Relaxed structures: F-43m ScAuSn(110) on Fm-3m SnTe(110)

1 cell of ScAuSn(110) on 1 of SnTe(110), with [1-10] along [1-10]; the film is strained by −1.8% and −1.8% in the plane and +1.5% along its normal. The learned potential PET-MAD placed the film on the substrate, for up to three pairs of terminations. DFT then relaxed up to 6 Å on each side of the interface, with the rest of the substrate held and the rest of the film rigid, and the same atoms of each slab alone.

The interface (10 Au, 10 Sc, 20 Sn and 10 Te atoms), relaxed in r2SCAN+rVV10:
50
Lattice="4.4811 0 0 0 6.3372 0 0 0 57.6" pbc="T T F"
Te 2.237 6.263 6.939
Sn 2.24 3.332 7.035
Te 4.478 3.12 9.047
Sn 0.003 6.334 8.972
Te 2.24 0 11.424
Sn 2.24 3.169 11.424
Sn 0 0 13.665
Te 0 3.169 13.665
Te 2.24 0 15.905
Sn 2.24 3.169 15.905
Sn 0 0 18.146
Te 0 3.169 18.146
Te 2.24 0 20.386
Sn 2.24 3.169 20.386
Sn 0.001 0.007 22.724
Te 4.478 3.208 22.702
Sn 2.238 3.125 24.82
Te 2.239 0.066 24.855
Te 4.474 3.389 27.344
Sn 4.48 0.065 27.366
Sn 2.235 0.227 29.521
Sc 2.234 3.57 29.46
Au 4.475 1.884 29.755
Sc 4.473 0.323 31.924
Sn 4.473 3.491 31.929
Au 2.232 5.05 31.893
Sn 2.232 0.292 34.211
Au 4.472 1.895 34.211
Sc 2.233 3.497 34.211
Sc 4.473 0.329 36.526
Sn 4.473 3.46 36.526
Au 2.231 5.064 36.525
Sn 2.232 0.292 38.841
Au 4.472 1.895 38.84
Sc 2.233 3.497 38.841
Sc 4.473 0.329 41.155
Sn 4.473 3.46 41.156
Au 2.231 5.064 41.155
Sn 2.232 0.292 43.47
Au 4.472 1.895 43.47
Sc 2.233 3.497 43.47
Sc 4.473 0.329 45.785
Sn 4.473 3.46 45.785
Au 2.231 5.064 45.785
Sn 2.234 0.311 48.101
Au 4.474 1.932 48.094
Sc 2.234 3.496 48.113
Sc 4.476 0.268 50.314
Au 2.237 4.931 50.367
Sn 4.477 3.315 50.665

The strained slab of F-43m ScAuSn(110) alone (10 Au, 10 Sc and 10 Sn atoms), relaxed in r2SCAN+rVV10:
30
Lattice="4.4811 0 0 0 6.3372 0 0 0 34.56" pbc="T T F"
Sn 2.227 0.101 6.618
Au 4.467 1.748 6.982
Sc 2.227 3.398 6.976
Sc 4.467 0.32 9.184
Sn 4.467 3.476 9.178
Au 2.226 5.059 9.193
Sn 2.226 0.297 11.493
Au 4.465 1.901 11.493
Sc 2.227 3.503 11.493
Sc 4.467 0.334 13.808
Sn 4.466 3.466 13.808
Au 2.225 5.07 13.807
Sn 2.226 0.297 16.123
Au 4.465 1.901 16.122
Sc 2.227 3.503 16.123
Sc 4.467 0.334 18.437
Sn 4.466 3.466 18.438
Au 2.225 5.07 18.437
Sn 2.226 0.297 20.752
Au 4.465 1.901 20.752
Sc 2.227 3.503 20.752
Sc 4.467 0.334 23.067
Sn 4.466 3.466 23.067
Au 2.225 5.07 23.067
Sn 2.227 0.317 25.384
Au 4.467 1.937 25.376
Sc 2.227 3.502 25.395
Sc 4.47 0.274 27.596
Au 2.23 4.937 27.649
Sn 4.47 3.32 27.947
